Relaxed structures from a DFT study of a free-standing (100) film of 10 cation layers cut from rutile (P42/mnm) GeO2; bare

They can include metastable forms, forms that only their symmetry keeps from distorting, and reference structures, such as a clean host or a free molecule. Many lattices were held, and may come from another functional. Learned potentials proposed many of the starting structures, and made any amorphous part.

A film (10 Ge and 20 O atoms), relaxed in r2SCAN+rVV10:
30
Lattice="2.8746 0 0 0 4.4042 0 0 0 35.8" pbc="T T F"
O 1.437 3.767 7.006
Ge 0 4.3 7.976
O 1.437 0.977 8.748
O 0 3.102 9.368
Ge 1.437 2.177 10.179
O 0 1.314 11.023
O 1.437 3.515 11.542
Ge 2.874 4.38 12.387
O 1.437 0.84 13.236
O 2.874 3.041 13.742
Ge 1.437 2.181 14.592
O 2.874 1.32 15.445
O 1.436 3.523 15.945
Ge 2.874 4.382 16.798
O 1.436 0.837 17.651
O 2.873 3.039 18.149
Ge 1.436 2.18 19.002
O 2.873 1.321 19.855
O 1.435 3.522 20.355
Ge 2.873 4.382 21.207
O 1.435 0.838 22.058
O 2.873 3.041 22.564
Ge 1.435 2.177 23.413
O 2.872 1.312 24.257
O 1.435 3.515 24.777
Ge 2.872 4.378 25.621
O 1.435 0.898 26.431
O 2.872 3.178 27.052
Ge 1.435 2.097 27.824
O 2.872 1.564 28.794
